Relaxed crystal structures

Zn3TiSn2N6 (Pmc21), relaxed in r2SCAN:
{"group": "Pmc2_1", "cell": {"a": 10.024, "b": 5.742, "c": 5.386}, "sites": [["Ti", "2a", 0, 0.334, 0], ["Sn", "4c", 0.3294, 0.3259, 0.0098], ["Zn", "2b", 0.5, 0.8313, 0.0084], ["Zn", "4c", 0.1578, 0.8307, 0.0058], ["N", "2a", 0, 0.3558, 0.3595], ["N", "4c", 0.33, 0.3302, 0.3934], ["N", "2b", 0.5, 0.8365, 0.3855], ["N", "4c", 0.1564, 0.8322, 0.3883]]}

Mg3TiSn2N6 (Pmc21), relaxed in r2SCAN:
{"group": "Pmc2_1", "cell": {"a": 10.111, "b": 5.906, "c": 5.365}, "sites": [["Ti", "2a", 0, 0.3392, 0], ["Sn", "4c", 0.3297, 0.3324, 0.0084], ["Mg", "2b", 0.5, 0.8338, 0.0052], ["Mg", "4c", 0.1592, 0.8319, 0.0003], ["N", "2a", 0, 0.3597, 0.3601], ["N", "4c", 0.3308, 0.3344, 0.3936], ["N", "2b", 0.5, 0.8316, 0.3927], ["N", "4c", 0.1562, 0.8256, 0.3966]]}

ZrSnO3 (R-3), relaxed in HSE06:
{"group": "R-3", "cell": {"a": 5.429, "c": 23.083}, "sites": [["Sn", "6c", 0, 0, 0.0944], ["Zr", "6c", 0, 0, 0.3331], ["O", "18f", 0.3429, -0.0004, 0.0474]]}

Mg8TiSn7N16 (P1), relaxed in r2SCAN:
{"group": "P1", "cell": {"a": 5.891, "b": 6.858, "c": 10.879, "alpha": 90.02, "beta": 90, "gamma": 89.95}, "sites": [["Ti", "1a", 0.0809, 0.1241, 0.0009], ["Sn", "1a", 0.084, 0.1258, 0.4995], ["Sn", "1a", 0.9172, 0.8753, 0.2473], ["Sn", "1a", 0.9177, 0.8776, 0.7534], ["Sn", "1a", 0.5822, 0.3706, 0.0008], ["Sn", "1a", 0.5847, 0.3729, 0.5], ["Sn", "1a", 0.4169, 0.6259, 0.2509], ["Sn", "1a", 0.418, 0.626, 0.7504], ["Mg", "1a", 0.0837, 0.6231, -0.0016], ["Mg", "1a", 0.0818, 0.6247, 0.4993], ["Mg", "1a", 0.9185, 0.3736, 0.2449], ["Mg", "1a", 0.9183, 0.3735, 0.7526], ["Mg", "1a", 0.5804, 0.879, -0.0012], ["Mg", "1a", 0.584, 0.8766, 0.4989], ["Mg", "1a", 0.4137, 0.1246, 0.2451], ["Mg", "1a", 0.4132, 0.1255, 0.7521], ["N", "1a", 0.0772, 0.1202, 0.1784], ["N", "1a", 0.0792, 0.1232, 0.6894], ["N", "1a", 0.9217, 0.8783, 0.4383], ["N", "1a", 0.9285, 0.8905, 0.9445], ["N", "1a", 0.579, 0.3778, 0.1908], ["N", "1a", 0.5801, 0.3765, 0.6913], ["N", "1a", 0.4212, 0.6224, 0.4418], ["N", "1a", 0.4242, 0.6218, 0.9405], ["N", "1a", 0.0855, 0.627, 0.1906], ["N", "1a", 0.0832, 0.628, 0.694], ["N", "1a", 0.916, 0.3724, 0.439], ["N", "1a", 0.92, 0.3578, 0.9471], ["N", "1a", 0.5842, 0.8725, 0.1908], ["N", "1a", 0.5856, 0.8752, 0.6932], ["N", "1a", 0.4149, 0.1274, 0.4388], ["N", "1a", 0.3946, 0.1294, 0.9462]]}

MnSnN2 (Pna21), relaxed in HSE06:
{"group": "Pna2_1", "cell": {"a": 5.897, "b": 6.911, "c": 5.546}, "sites": [["Mn", "4a", 0.0807, 0.6245, 0], ["Sn", "4a", 0.0822, 0.1251, 0.001], ["N", "4a", 0.0771, 0.1189, 0.3734], ["N", "4a", 0.0878, 0.6316, 0.3833]]}

Sn3O4 (P21/c), relaxed in HSEsol:
{"group": "P2_1/c", "cell": {"a": 8.12, "b": 4.823, "c": 5.715, "beta": 85.25}, "sites": [["Sn", "2a", 0, 0, 0], ["Sn", "4e", 0.3245, 0.0005, 0.2906], ["O", "4e", 0.0962, 0.3027, 0.7753], ["O", "4e", 0.2298, 0.82, -0.0029]]}

Zn5Sn3VN9 (P21), relaxed in r2SCAN:
{"group": "P2_1", "cell": {"a": 5.741, "b": 5.379, "c": 15.162, "beta": 100.88}, "sites": [["Zn", "2a", 0.3383, 0, 0.0043], ["Zn", "2a", 0.8984, -0.0026, 0.1006], ["Zn", "2a", 0.4368, -0.001, 0.2127], ["Sn", "2a", 0.0021, 0.0038, 0.3282], ["Sn", "2a", 0.5598, 0.0044, 0.4434], ["Zn", "2a", 0.1106, 0.0043, 0.5576], ["Zn", "2a", 0.6676, 0.0037, 0.6739], ["Sn", "2a", 0.2269, 0.0041, 0.7875], ["V", "2a", 0.7758, -0.0004, 0.8944], ["N", "2a", 0.3317, 0.3833, 0.0105], ["N", "2a", 0.9178, 0.3803, 0.1052], ["N", "2a", 0.4294, 0.3819, 0.2091], ["N", "2a", -0.0062, 0.3872, 0.3285], ["N", "2a", 0.5494, 0.3877, 0.4413], ["N", "2a", 0.1031, 0.3813, 0.5566], ["N", "2a", 0.6601, 0.3815, 0.6715], ["N", "2a", 0.2236, 0.3881, 0.7866], ["N", "2a", 0.7742, 0.3299, 0.8925]]}

Mg8TiSn7N16 (R-3m), relaxed in r2SCAN:
{"group": "R-3m", "cell": {"a": 6.299, "c": 30.851}, "sites": [["Ti", "3a", 0, 0, 0], ["Sn", "3b", 0, 0, 0.5], ["Sn", "9e", 0.5, 0, 0], ["Sn", "9d", 0.5, 0, 0.5], ["Mg", "6c", 0, 0, 0.2504], ["Mg", "18h", 0.5018, 0.4982, 0.2505], ["N", "6c", 0, 0, 0.1266], ["N", "6c", 0, 0, 0.3729], ["N", "18h", 0.5, 0.5, 0.1262], ["N", "18h", 0.5047, 0.4953, 0.3727]]}

Mg8TiSn7N16 (Pmc21), relaxed in r2SCAN:
{"group": "Pmc2_1", "cell": {"a": 13.544, "b": 11.892, "c": 5.436}, "sites": [["Ti", "2a", 0, 0.9204, -0.0054], ["Sn", "2a", 0, 0.4165, 0.003], ["Sn", "4c", 0.2475, 0.9169, 0.0029], ["Sn", "4c", 0.2487, 0.4164, 0.0039], ["Sn", "2b", 0.5, 0.9166, 0.004], ["Sn", "2b", 0.5, 0.4168, 0.0042], ["Mg", "4c", 0.1209, 0.1623, -0.004], ["Mg", "4c", 0.123, 0.6705, -0.0005], ["Mg", "4c", 0.3742, 0.167, 0.0001], ["Mg", "4c", 0.3742, 0.6669, 0.0005], ["N", "2a", 0, 0.9304, 0.3524], ["N", "2a", 0, 0.4189, 0.3835], ["N", "4c", 0.249, 0.9183, 0.384], ["N", "4c", 0.2481, 0.4181, 0.3851], ["N", "2b", 0.5, 0.9184, 0.3848], ["N", "2b", 0.5, 0.4182, 0.3849], ["N", "4c", 0.1174, 0.16, 0.389], ["N", "4c", 0.1243, 0.6696, 0.386], ["N", "4c", 0.3738, 0.1664, 0.3855], ["N", "4c", 0.3745, 0.6663, 0.3854]]}
